Relaxed structures: AlBr2I

Hydrostatic pressure was applied to AlBr2I. The atoms and the lattice relaxed at each pressure.

AlBr2I (P-1), relaxed in r2SCAN+D3(BJ) (our DFT code):
{"group": "P-1", "cell": {"a": 7.317, "b": 7.418, "c": 7.557, "alpha": 92.89, "beta": 118.1, "gamma": 117.53}, "sites": [["Al", "2i", 0.0666, 0.6524, 0.7208], ["Br", "2i", 0.1367, 0.1875, 0.3073], ["Br", "2i", 0.2234, 0.7294, 0.495], ["I", "2i", 0.39, 0.6956, 0.0753]]}

AlBr2I (P-1), relaxed in rVV10 (our DFT code):
{"group": "P-1", "cell": {"a": 7.223, "b": 7.336, "c": 7.498, "alpha": 92.43, "beta": 118.6, "gamma": 117.34}, "sites": [["Al", "2i", 0.0704, 0.6564, 0.7274], ["Br", "2i", 0.139, 0.1802, 0.2991], ["Br", "2i", 0.2254, 0.7338, 0.4927], ["I", "2i", 0.4051, 0.6982, 0.0895]]}

AlBr2I (P-1), relaxed in HSE06+D3 (VASP):
{"group": "P-1", "cell": {"a": 7.506, "b": 7.578, "c": 7.702, "alpha": 94.55, "beta": 118.62, "gamma": 115.27}, "sites": [["Al", "2i", 0.0673, 0.6512, 0.7197], ["Br", "2i", 0.1293, 0.1876, 0.305], ["Br", "2i", 0.2132, 0.7172, 0.4965], ["I", "2i", 0.3835, 0.694, 0.0701]]}

AlBr2I (P-1), at 2 GPa, relaxed in r2SCAN+D3(BJ) (our DFT code):
{"group": "P-1", "cell": {"a": 6.568, "b": 6.889, "c": 7.289, "alpha": 92.93, "beta": 115.48, "gamma": 118.23}, "sites": [["Al", "2i", 0.0886, 0.7399, 0.6647], ["Br", "2i", 0.1557, 0.4309, 0.7244], ["Br", "2i", 0.1852, 0.2606, 0.2306], ["I", "2i", 0.4965, 0.1146, 0.7515]]}

AlBr2I (P-1), at 2 GPa, relaxed in rVV10 (our DFT code):
{"group": "P-1", "cell": {"a": 6.563, "b": 6.882, "c": 7.269, "alpha": 92.51, "beta": 115.54, "gamma": 118.3}, "sites": [["Al", "2i", 0.0921, 0.7429, 0.6705], ["Br", "2i", 0.155, 0.4259, 0.7268], ["Br", "2i", 0.1905, 0.2583, 0.2291], ["I", "2i", 0.4962, 0.879, 0.2465]]}

AlBr2I (P-1), at 2 GPa, relaxed in HSE06+D3 (VASP):
{"group": "P-1", "cell": {"a": 6.638, "b": 6.927, "c": 7.338, "alpha": 93.5, "beta": 115.23, "gamma": 118.24}, "sites": [["Al", "2i", 0.0915, 0.74, 0.6665], ["Br", "2i", 0.1556, 0.4321, 0.7207], ["Br", "2i", 0.1802, 0.2613, 0.2303], ["I", "2i", 0.4948, 0.1126, 0.7525]]}

AlBr2I (P-1), at 2 GPa, relaxed in LDA (SIESTA):
{"group": "P-1", "cell": {"a": 6.55, "b": 6.672, "c": 6.867, "alpha": 92.0, "beta": 117.29, "gamma": 118.73}, "sites": [["Al", "2i", 0.1376, 0.742, 0.7469], ["Br", "2i", 0.1326, 0.3858, 0.7062], ["Br", "2i", 0.2031, 0.2579, 0.2415], ["I", "2i", 0.4679, 0.8699, 0.229]]}

AlBr2I (P-1), at 6 GPa, relaxed in r2SCAN+D3(BJ) (our DFT code):
{"group": "P-1", "cell": {"a": 6.414, "b": 6.579, "c": 6.758, "alpha": 92.02, "beta": 117.08, "gamma": 118.58}, "sites": [["Al", "2i", 0.1362, 0.7411, 0.7469], ["Br", "2i", 0.1329, 0.3853, 0.7084], ["Br", "2i", 0.2063, 0.2564, 0.2412], ["I", "2i", 0.4683, 0.87, 0.2297]]}

AlBr2I (P-1), at 6 GPa, relaxed in rVV10 (our DFT code):
{"group": "P-1", "cell": {"a": 6.421, "b": 6.59, "c": 6.805, "alpha": 91.79, "beta": 116.92, "gamma": 118.47}, "sites": [["Al", "2i", 0.1359, 0.7414, 0.7499], ["Br", "2i", 0.134, 0.3833, 0.7113], ["Br", "2i", 0.2115, 0.2566, 0.2403], ["I", "2i", 0.4694, 0.8691, 0.233]]}

AlBr2I (P-1), at 6 GPa, relaxed in HSE06+D3 (VASP):
{"group": "P-1", "cell": {"a": 6.423, "b": 6.574, "c": 6.754, "alpha": 92.2, "beta": 117.13, "gamma": 118.4}, "sites": [["Al", "2i", 0.1373, 0.7417, 0.7473], ["Br", "2i", 0.1316, 0.3853, 0.7077], ["Br", "2i", 0.205, 0.2579, 0.241], ["I", "2i", 0.4697, 0.8715, 0.2298]]}

AlBr2I (P-1), at 6 GPa, relaxed in LDA (SIESTA):
{"group": "P-1", "cell": {"a": 6.312, "b": 6.449, "c": 6.626, "alpha": 91.17, "beta": 117.19, "gamma": 118.93}, "sites": [["Al", "2i", 0.1329, 0.7412, 0.7464], ["Br", "2i", 0.1354, 0.3788, 0.7106], ["Br", "2i", 0.2165, 0.254, 0.2409], ["I", "2i", 0.4609, 0.8621, 0.2315]]}
